Relaxed surfaces of CoRu3 (P63/mmc)

Miller indices refer to the conventional cell with roughly a = 5.3 Å, c = 4.2 Å. A slab's termination, or an adsorbate's site, needn't be the most stable one. Unless it was free, the lattice is the bulk crystal's, which may come from another functional.

A (0001) slab with O2H added as an adsorbate (24 Co, 1 H, 2 O and 72 Ru atoms), relaxed in RPBE with the first 48 atoms held:
99
Lattice="-10.7138 0 0 -5.3569 -9.2846 0 0 0 25.0008" pbc="T T F"
Ru -14.751 -8.523 6.003
Ru -12.033 -8.523 6.003
Ru -9.394 -8.523 6.003
Ru -6.677 -8.523 6.003
Ru -13.392 -6.165 6
Co -10.714 -6.191 6.049
Ru -8.035 -6.165 6
Co -5.357 -6.191 6.049
Ru -12.073 -3.881 6.003
Ru -9.355 -3.881 6.003
Ru -6.716 -3.881 6.003
Ru -3.998 -3.881 6.003
Ru -10.714 -1.523 6
Co -8.035 -1.549 6.049
Ru -5.357 -1.523 6
Co -2.678 -1.549 6.049
Co -13.392 -7.738 8.072
Ru -10.714 -7.702 8.058
Co -8.035 -7.738 8.072
Ru -5.357 -7.702 8.058
Ru -12.022 -5.434 8.058
Ru -9.405 -5.434 8.058
Ru -6.665 -5.434 8.058
Ru -4.048 -5.434 8.058
Co -10.714 -3.096 8.072
Ru -8.035 -3.059 8.058
Co -5.357 -3.096 8.072
Ru -2.678 -3.059 8.058
Ru -9.344 -0.792 8.058
Ru -6.727 -0.792 8.058
Ru -3.987 -0.792 8.058
Ru -1.37 -0.792 8.058
Ru -14.705 -8.496 10.188
Ru -12.079 -8.496 10.188
Ru -9.348 -8.496 10.188
Ru -6.723 -8.496 10.188
Ru -13.392 -6.222 10.187
Co -10.714 -6.19 10.188
Ru -8.035 -6.222 10.187
Co -5.357 -6.19 10.188
Ru -12.027 -3.854 10.188
Ru -9.401 -3.854 10.188
Ru -6.67 -3.854 10.188
Ru -4.044 -3.854 10.188
Ru -10.714 -1.579 10.187
Ru -5.357 -1.579 10.187
Co -8.035 -1.547 10.188
Co -2.678 -1.547 10.188
Co -13.391 -7.736 12.305
Ru -10.716 -7.706 12.302
Co -8.039 -7.74 12.299
Ru -5.357 -7.707 12.297
Ru -12.028 -5.428 12.324
Ru -9.407 -5.43 12.305
Ru -6.67 -5.432 12.297
Ru -4.046 -5.433 12.322
Co -10.712 -3.095 12.321
Ru -8.039 -3.065 12.312
Co -5.354 -3.095 12.306
Ru -2.676 -3.067 12.324
Ru -9.351 -0.792 12.312
Ru -6.726 -0.792 12.312
Ru -3.991 -0.792 12.302
Ru -1.367 -0.795 12.305
Ru -14.709 -8.479 14.438
Ru -12.089 -8.495 14.436
Ru -9.353 -8.499 14.429
Ru -6.728 -8.495 14.425
Ru -13.389 -6.23 14.44
Co -10.713 -6.191 14.417
Ru -8.037 -6.227 14.425
Co -5.368 -6.197 14.416
Ru -9.4 -3.86 14.44
Ru -6.657 -3.866 14.44
Ru -4.05 -3.847 14.44
Ru -10.719 -1.575 14.44
Ru -5.36 -1.587 14.436
Co -8.037 -1.549 14.424
Co -2.679 -1.547 14.417
Ru -12.014 -3.846 14.473
Co -13.396 -7.794 16.446
Co -8.038 -7.739 16.434
Co -5.405 -3.07 16.446
Ru -10.731 -7.749 16.48
Ru -5.36 -7.743 16.475
Ru -9.362 -5.461 16.47
Ru -6.703 -5.418 16.476
Ru -8.023 -3.152 16.511
Co -10.644 -3.054 16.486
Ru -6.66 -0.753 16.49
Ru -4.037 -0.783 16.481
Ru -9.418 -0.736 16.513
Ru -1.373 -0.742 16.47
Ru -12.083 -5.425 16.556
Ru -4.003 -5.408 16.55
Ru -2.701 -3.118 16.557
O -2.689 -4.649 17.91
O -9.521 -2.399 17.995
H -9.748 -2.498 18.934

A (0001) slab with CO added as an adsorbate (1 C, 24 Co, 1 O and 72 Ru atoms), relaxed in RPBE with the first 48 atoms held:
98
Lattice="-10.7138 0 0 -5.3569 -9.2846 0 0 0 25.0008" pbc="T T F"
Ru -14.751 -8.523 6.003
Ru -12.033 -8.523 6.003
Ru -9.394 -8.523 6.003
Ru -6.677 -8.523 6.003
Ru -13.392 -6.165 6
Co -10.714 -6.191 6.049
Ru -8.035 -6.165 6
Co -5.357 -6.191 6.049
Ru -12.073 -3.881 6.003
Ru -9.355 -3.881 6.003
Ru -6.716 -3.881 6.003
Ru -3.998 -3.881 6.003
Ru -10.714 -1.523 6
Co -8.035 -1.549 6.049
Ru -5.357 -1.523 6
Co -2.678 -1.549 6.049
Co -13.392 -7.738 8.072
Ru -10.714 -7.702 8.058
Co -8.035 -7.738 8.072
Ru -5.357 -7.702 8.058
Ru -12.022 -5.434 8.058
Ru -9.405 -5.434 8.058
Ru -6.665 -5.434 8.058
Ru -4.048 -5.434 8.058
Co -10.714 -3.096 8.072
Ru -8.035 -3.059 8.058
Co -5.357 -3.096 8.072
Ru -2.678 -3.059 8.058
Ru -9.344 -0.792 8.058
Ru -6.727 -0.792 8.058
Ru -3.987 -0.792 8.058
Ru -1.37 -0.792 8.058
Ru -14.705 -8.496 10.188
Ru -12.079 -8.496 10.188
Ru -9.348 -8.496 10.188
Ru -6.723 -8.496 10.188
Ru -13.392 -6.222 10.187
Co -10.714 -6.19 10.188
Ru -8.035 -6.222 10.187
Co -5.357 -6.19 10.188
Ru -12.027 -3.854 10.188
Ru -9.401 -3.854 10.188
Ru -6.67 -3.854 10.188
Ru -4.044 -3.854 10.188
Ru -10.714 -1.579 10.187
Ru -5.357 -1.579 10.187
Co -8.035 -1.547 10.188
Co -2.678 -1.547 10.188
Co -13.393 -7.735 12.308
Ru -10.712 -7.706 12.307
Co -8.036 -7.738 12.307
Ru -5.359 -7.706 12.307
Ru -12.026 -5.431 12.308
Ru -9.403 -5.432 12.311
Ru -6.668 -5.432 12.31
Ru -4.045 -5.431 12.308
Co -10.713 -3.093 12.306
Ru -8.036 -3.065 12.307
Co -5.358 -3.093 12.306
Ru -2.679 -3.061 12.325
Ru -9.35 -0.794 12.309
Ru -6.722 -0.794 12.309
Ru -3.991 -0.787 12.304
Ru -1.366 -0.787 12.304
Ru -14.701 -8.501 14.432
Ru -12.085 -8.501 14.432
Ru -9.344 -8.499 14.442
Ru -6.728 -8.499 14.442
Ru -13.393 -6.229 14.427
Co -10.728 -6.185 14.439
Ru -8.036 -6.229 14.437
Co -5.344 -6.185 14.439
Ru -12.021 -3.867 14.419
Ru -4.051 -3.867 14.419
Ru -9.402 -3.843 14.443
Ru -6.671 -3.843 14.443
Ru -10.728 -1.589 14.437
Co -8.036 -1.553 14.424
Ru -5.343 -1.589 14.437
Co -2.679 -1.534 14.414
Co -13.394 -7.742 16.437
Co -8.037 -7.737 16.443
Co -10.705 -3.094 16.446
Co -5.368 -3.094 16.446
Ru -10.722 -7.754 16.485
Ru -5.351 -7.754 16.485
Ru -12.05 -5.428 16.477
Ru -9.356 -5.403 16.486
Ru -6.717 -5.403 16.486
Ru -4.023 -5.428 16.476
Ru -8.036 -3.114 16.495
Ru -9.393 -0.764 16.485
Ru -6.68 -0.764 16.485
Ru -4.051 -0.753 16.489
Ru -1.308 -0.753 16.489
Ru -2.68 -3.074 16.654
C -2.678 -3.137 18.543
O -2.677 -3.188 19.707

A (0001) slab with CO added as an adsorbate (1 C, 24 Co, 1 O and 72 Ru atoms), relaxed in RPBE with the first 48 atoms held:
98
Lattice="-10.7138 0 0 -5.3569 -9.2846 0 0 0 25.0008" pbc="T T F"
Ru -14.751 -8.523 6.003
Ru -12.033 -8.523 6.003
Ru -9.394 -8.523 6.003
Ru -6.677 -8.523 6.003
Ru -13.392 -6.165 6
Co -10.714 -6.191 6.049
Ru -8.035 -6.165 6
Co -5.357 -6.191 6.049
Ru -12.073 -3.881 6.003
Ru -9.355 -3.881 6.003
Ru -6.716 -3.881 6.003
Ru -3.998 -3.881 6.003
Ru -10.714 -1.523 6
Co -8.035 -1.549 6.049
Ru -5.357 -1.523 6
Co -2.678 -1.549 6.049
Co -13.392 -7.738 8.072
Ru -10.714 -7.702 8.058
Co -8.035 -7.738 8.072
Ru -5.357 -7.702 8.058
Ru -12.022 -5.434 8.058
Ru -9.405 -5.434 8.058
Ru -6.665 -5.434 8.058
Ru -4.048 -5.434 8.058
Co -10.714 -3.096 8.072
Ru -8.035 -3.059 8.058
Co -5.357 -3.096 8.072
Ru -2.678 -3.059 8.058
Ru -9.344 -0.792 8.058
Ru -6.727 -0.792 8.058
Ru -3.987 -0.792 8.058
Ru -1.37 -0.792 8.058
Ru -14.705 -8.496 10.188
Ru -12.079 -8.496 10.188
Ru -9.348 -8.496 10.188
Ru -6.723 -8.496 10.188
Ru -13.392 -6.222 10.187
Co -10.714 -6.19 10.188
Ru -8.035 -6.222 10.187
Co -5.357 -6.19 10.188
Ru -12.027 -3.854 10.188
Ru -9.401 -3.854 10.188
Ru -6.67 -3.854 10.188
Ru -4.044 -3.854 10.188
Ru -10.714 -1.579 10.187
Ru -5.357 -1.579 10.187
Co -8.035 -1.547 10.188
Co -2.678 -1.547 10.188
Co -13.392 -7.738 12.306
Ru -10.714 -7.708 12.308
Co -8.036 -7.738 12.306
Ru -5.357 -7.706 12.306
Ru -12.027 -5.432 12.308
Ru -9.401 -5.432 12.308
Ru -6.669 -5.43 12.307
Ru -4.046 -5.43 12.307
Co -10.714 -3.096 12.306
Ru -8.033 -3.065 12.307
Co -5.357 -3.096 12.322
Ru -2.681 -3.065 12.307
Ru -9.347 -0.791 12.306
Ru -6.721 -0.793 12.307
Ru -3.993 -0.793 12.307
Ru -1.367 -0.791 12.306
Ru -14.702 -8.496 14.433
Ru -12.086 -8.497 14.44
Ru -9.342 -8.497 14.44
Ru -6.727 -8.496 14.433
Ru -13.395 -6.228 14.44
Co -10.714 -6.192 14.426
Ru -8.033 -6.228 14.44
Co -5.357 -6.19 14.422
Ru -12.023 -3.851 14.44
Ru -9.405 -3.851 14.44
Ru -6.667 -3.854 14.444
Ru -4.048 -3.853 14.444
Ru -10.714 -1.584 14.432
Co -8.034 -1.55 14.422
Ru -5.357 -1.584 14.444
Co -2.681 -1.55 14.422
Co -13.395 -7.74 16.441
Co -8.034 -7.74 16.441
Co -10.714 -3.094 16.441
Ru -10.714 -7.758 16.492
Ru -5.357 -7.76 16.487
Ru -12.07 -5.409 16.492
Ru -9.359 -5.409 16.492
Ru -6.733 -5.43 16.487
Ru -3.982 -5.43 16.487
Ru -8.064 -3.123 16.487
Ru -2.651 -3.122 16.487
Ru -9.393 -0.765 16.487
Ru -1.322 -0.765 16.487
Ru -6.689 -0.738 16.487
Ru -4.026 -0.738 16.487
Co -5.358 -3.097 16.59
C -5.362 -3.097 18.337
O -5.369 -3.1 19.502

A (0001) slab with CO added as an adsorbate (1 C, 24 Co, 1 O and 72 Ru atoms), relaxed in RPBE with the first 48 atoms held:
98
Lattice="-10.7138 0 0 -5.3569 -9.2846 0 0 0 25.0008" pbc="T T F"
Ru -14.751 -8.523 6.003
Ru -12.033 -8.523 6.003
Ru -9.394 -8.523 6.003
Ru -6.677 -8.523 6.003
Ru -13.392 -6.165 6
Co -10.714 -6.191 6.049
Ru -8.035 -6.165 6
Co -5.357 -6.191 6.049
Ru -12.073 -3.881 6.003
Ru -9.355 -3.881 6.003
Ru -6.716 -3.881 6.003
Ru -3.998 -3.881 6.003
Ru -10.714 -1.523 6
Co -8.035 -1.549 6.049
Ru -5.357 -1.523 6
Co -2.678 -1.549 6.049
Co -13.392 -7.738 8.072
Ru -10.714 -7.702 8.058
Co -8.035 -7.738 8.072
Ru -5.357 -7.702 8.058
Ru -12.022 -5.434 8.058
Ru -9.405 -5.434 8.058
Ru -6.665 -5.434 8.058
Ru -4.048 -5.434 8.058
Co -10.714 -3.096 8.072
Ru -8.035 -3.059 8.058
Co -5.357 -3.096 8.072
Ru -2.678 -3.059 8.058
Ru -9.344 -0.792 8.058
Ru -6.727 -0.792 8.058
Ru -3.987 -0.792 8.058
Ru -1.37 -0.792 8.058
Ru -14.705 -8.496 10.188
Ru -12.079 -8.496 10.188
Ru -9.348 -8.496 10.188
Ru -6.723 -8.496 10.188
Ru -13.392 -6.222 10.187
Co -10.714 -6.19 10.188
Ru -8.035 -6.222 10.187
Co -5.357 -6.19 10.188
Ru -12.027 -3.854 10.188
Ru -9.401 -3.854 10.188
Ru -6.67 -3.854 10.188
Ru -4.044 -3.854 10.188
Ru -10.714 -1.579 10.187
Ru -5.357 -1.579 10.187
Co -8.035 -1.547 10.188
Co -2.678 -1.547 10.188
Co -13.396 -7.74 12.313
Ru -10.714 -7.707 12.31
Co -8.031 -7.74 12.313
Ru -5.357 -7.71 12.32
Ru -12.027 -5.432 12.31
Ru -9.401 -5.432 12.31
Ru -6.671 -5.432 12.305
Ru -4.043 -5.432 12.305
Co -10.714 -3.091 12.313
Ru -8.036 -3.065 12.304
Co -5.357 -3.095 12.306
Ru -2.678 -3.065 12.304
Ru -9.351 -0.788 12.32
Ru -6.722 -0.789 12.304
Ru -3.992 -0.789 12.304
Ru -1.363 -0.788 12.32
Ru -12.084 -8.496 14.436
Ru -9.343 -8.496 14.436
Ru -13.394 -6.226 14.436
Co -10.714 -6.19 14.421
Ru -8.033 -6.226 14.436
Co -5.357 -6.178 14.397
Ru -12.024 -3.85 14.436
Ru -9.404 -3.85 14.436
Ru -6.667 -3.852 14.435
Ru -4.047 -3.852 14.435
Co -8.025 -1.554 14.396
Ru -5.357 -1.583 14.435
Co -2.689 -1.554 14.396
Ru -14.702 -8.495 14.456
Ru -6.726 -8.495 14.456
Ru -10.714 -1.583 14.456
Co -13.363 -7.72 16.448
Co -8.065 -7.72 16.448
Co -10.714 -3.13 16.449
Co -5.357 -3.095 16.436
Ru -10.714 -7.76 16.489
Ru -5.357 -7.715 16.538
Ru -12.072 -5.405 16.489
Ru -9.355 -5.405 16.489
Ru -6.715 -5.411 16.484
Ru -3.998 -5.411 16.484
Ru -8.04 -3.115 16.484
Ru -2.673 -3.115 16.484
Ru -9.355 -0.785 16.539
Ru -6.682 -0.76 16.484
Ru -4.032 -0.76 16.484
Ru -1.359 -0.785 16.539
C -10.714 -0.004 17.986
O 0 -0.001 19.185

A (0001) slab (12 Co and 36 Ru atoms), relaxed in r2SCAN:
48
Lattice="5.3083 0 0 0 9.1984 0 0 0 24.8824" pbc="T T F"
Ru 2.654 3.084 7.238
Ru 0 7.683 7.238
Ru 1.314 0.771 7.256
Ru 3.995 0.771 7.256
Co 0 3.073 7.276
Ru 1.34 5.37 7.256
Ru 3.968 5.37 7.256
Co 2.654 7.673 7.276
Co 2.654 1.537 9.296
Ru 0 1.578 9.283
Ru 1.297 3.82 9.282
Ru 4.011 3.82 9.282
Co 0 6.136 9.296
Ru 2.654 6.177 9.283
Ru 1.357 8.419 9.282
Ru 3.951 8.419 9.282
Ru 1.359 0.78 11.388
Ru 3.95 0.78 11.388
Ru 2.654 3.029 11.384
Co 0 3.069 11.393
Ru 1.295 5.379 11.388
Ru 4.013 5.379 11.388
Ru 0 7.628 11.384
Co 2.654 7.668 11.393
Co 2.654 1.531 13.489
Ru 0 1.571 13.499
Ru 1.295 3.819 13.495
Ru 4.013 3.819 13.495
Co 0 6.13 13.489
Ru 2.654 6.17 13.499
Ru 1.359 8.418 13.495
Ru 3.95 8.418 13.495
Ru 1.357 0.779 15.6
Ru 3.951 0.779 15.6
Ru 2.654 3.021 15.599
Co 0 3.062 15.586
Ru 1.297 5.378 15.6
Ru 4.011 5.378 15.6
Ru 0 7.62 15.599
Co 2.654 7.661 15.586
Ru 0 1.515 17.644
Co 2.654 1.526 17.607
Ru 1.34 3.828 17.627
Ru 3.968 3.828 17.627
Co 0 6.125 17.607
Ru 2.654 6.115 17.644
Ru 1.314 8.427 17.627
Ru 3.995 8.427 17.627

A (10-10) slab (8 Co and 24 Ru atoms, net moment 1.6 μB), relaxed in r2SCAN:
32
Lattice="4.185 0 0 0 5.3083 0 0 0 31.252" pbc="T T F"
Ru 3.139 1.339 7.267
Ru 3.139 3.969 7.267
Ru 1.046 0 7.954
Co 1.046 2.654 8.01
Ru 3.139 2.654 9.434
Co 3.139 0 9.492
Ru 1.046 1.292 10.235
Ru 1.046 4.017 10.235
Ru 3.139 1.304 11.818
Ru 3.139 4.004 11.818
Co 1.046 0 12.56
Ru 1.046 2.654 12.591
Ru 3.139 0 14.059
Co 3.139 2.654 14.092
Ru 1.046 1.358 14.845
Ru 1.046 3.95 14.845
Ru 3.139 1.358 16.407
Ru 3.139 3.95 16.407
Ru 1.046 0 17.193
Co 1.046 2.654 17.16
Co 3.139 0 18.692
Ru 3.139 2.654 18.661
Ru 1.046 1.304 19.434
Ru 1.046 4.004 19.434
Ru 3.139 1.292 21.017
Ru 3.139 4.017 21.017
Co 1.046 0 21.76
Ru 1.046 2.654 21.818
Co 3.139 2.654 23.242
Ru 3.139 0 23.298
Ru 1.046 1.339 23.985
Ru 1.046 3.969 23.985

A (20-21) slab (24 Co and 72 Ru atoms), relaxed in r2SCAN:
96
Lattice="9.9113 0 0 -2.843 10.2326 0 0 0 24.8632" pbc="T T F"
Ru 5.105 1.414 7.273
Ru 0.174 1.488 7.287
Ru -0.51 3.94 7.283
Ru 3.684 6.53 7.273
Ru -1.248 6.604 7.287
Ru -1.932 9.056 7.283
Co 4.43 4.008 7.352
Co 3.008 9.125 7.352
Ru 6.94 4.701 7.536
Ru 5.519 9.817 7.536
Ru 2.679 2.142 7.589
Co 7.62 2.122 7.635
Ru 1.979 4.676 7.587
Co 6.199 7.238 7.635
Ru 1.257 7.258 7.589
Ru 0.558 9.792 7.587
Ru 6.52 0.468 9.198
Ru 5.829 2.968 9.198
Ru 5.099 5.584 9.198
Ru 4.407 8.084 9.198
Ru 1.607 0.446 9.256
Co 0.876 3.01 9.267
Ru 0.186 5.563 9.256
Co -0.545 8.127 9.267
Ru 3.312 3.679 9.531
Ru 1.89 8.795 9.531
Co 4.071 1.144 9.571
Ru 9.029 1.173 9.555
Ru 8.336 3.658 9.555
Co 2.649 6.26 9.571
Ru 7.607 6.289 9.555
Ru 6.914 8.774 9.555
Ru 2.308 1.984 11.247
Ru 1.578 4.61 11.24
Ru 0.887 7.1 11.247
Ru 0.156 9.726 11.24
Co 7.267 2.018 11.266
Ru 6.568 4.576 11.276
Co 5.845 7.135 11.266
Ru 5.146 9.692 11.276
Co 0.537 0.153 11.599
Ru 5.502 0.18 11.615
Ru -0.194 2.707 11.567
Ru 4.804 2.687 11.611
Co -0.885 5.269 11.599
Ru 4.08 5.296 11.615
Ru -1.616 7.824 11.567
Ru 3.382 7.803 11.611
Ru 8.674 1.009 13.248
Ru 7.252 6.125 13.248
Co 3.728 1.036 13.264
Ru 3.037 3.598 13.296
Ru 7.951 3.618 13.252
Co 2.306 6.152 13.264
Ru 1.616 8.714 13.296
Ru 6.529 8.735 13.252
Ru 1.265 1.695 13.623
Ru 6.187 1.729 13.587
Ru 0.535 4.321 13.617
Co 5.487 4.287 13.597
Ru -0.156 6.812 13.623
Ru 4.765 6.845 13.587
Ru -0.887 9.437 13.617
Co 4.066 9.403 13.597
Co 0.194 0.044 15.292
Ru 5.147 0.016 15.308
Ru -0.469 2.626 15.332
Ru 4.419 2.647 15.308
Ru 3.726 5.132 15.308
Co -1.228 5.161 15.292
Ru -1.89 7.743 15.332
Ru 2.997 7.764 15.308
Ru 2.657 0.742 15.607
Co 1.967 3.295 15.596
Ru 1.236 5.859 15.607
Co 0.545 8.411 15.596
Ru 7.655 0.721 15.665
Ru 6.926 3.337 15.665
Ru 6.234 5.837 15.665
Ru 5.504 8.454 15.665
Co 5.134 4.183 17.228
Co 3.712 9.299 17.228
Ru 0.864 1.629 17.276
Ru 5.814 1.604 17.327
Ru 0.164 4.163 17.274
Ru -0.558 6.745 17.276
Ru 4.393 6.72 17.327
Ru -1.257 9.28 17.274
Co 8.324 2.297 17.511
Co 6.903 7.413 17.511
Ru 3.353 2.365 17.58
Ru 2.669 4.817 17.576
Ru 7.649 4.891 17.59
Ru 1.932 7.481 17.58
Ru 1.248 9.934 17.576
Ru 6.227 10.007 17.59

A (10-11) slab (16 Co and 48 Ru atoms), relaxed in r2SCAN:
64
Lattice="6.7596 0 0 2.591 9.7679 0 0 0 26.2829" pbc="T T F"
Ru 1.624 0.72 7.332
Ru 6.299 5.604 7.332
Co 7.394 3.175 7.359
Co 5.31 8.059 7.359
Ru 6.085 1.186 8.269
Ru 5.061 3.593 8.262
Ru 4 6.07 8.269
Ru 2.976 8.477 8.262
Ru 3.735 0.183 8.72
Ru 2.728 2.569 8.699
Ru 1.651 5.067 8.72
Ru 7.404 7.453 8.699
Co 1.418 0.619 9.813
Ru 7.106 3.036 9.756
Co 6.093 5.503 9.813
Ru 5.021 7.92 9.756
Co 4.809 2.059 10.332
Ru 3.784 4.504 10.335
Co 2.724 6.943 10.332
Ru 8.459 9.388 10.335
Ru 3.521 0.1 11.319
Ru 2.504 2.474 11.315
Ru 1.437 4.984 11.319
Ru 7.179 7.358 11.315
Ru 6.89 1.473 11.846
Ru 5.83 3.963 11.841
Ru 4.805 6.357 11.846
Ru 3.745 8.847 11.841
Ru 4.52 1.944 12.883
Co 3.518 4.392 12.906
Ru 2.436 6.828 12.883
Co 8.193 9.276 12.906
Co 2.228 0.953 13.377
Ru 1.226 3.401 13.4
Co 6.904 5.837 13.377
Ru 5.901 8.285 13.4
Ru 6.676 1.382 14.442
Ru 5.616 3.872 14.437
Ru 4.592 6.266 14.442
Ru 3.532 8.756 14.437
Ru 4.309 0.361 14.964
Ru 3.242 2.87 14.968
Ru 2.225 5.245 14.964
Ru 7.918 7.754 14.968
Ru 1.962 0.841 15.948
Ru 6.637 5.725 15.948
Co 0.938 3.286 15.951
Co 5.613 8.169 15.951
Ru 5.4 2.309 16.527
Co 4.328 4.726 16.47
Ru 3.316 7.193 16.527
Co 9.003 9.61 16.47
Ru 4.095 0.278 17.563
Ru 3.018 2.776 17.584
Ru 2.011 5.161 17.563
Ru 7.693 7.66 17.584
Ru 0.685 1.752 18.021
Ru 6.421 4.158 18.014
Ru 5.361 6.636 18.021
Ru 4.337 9.042 18.014
Co 5.112 2.17 18.924
Co 3.027 7.054 18.924
Ru 4.122 4.625 18.951
Ru 8.797 9.509 18.951
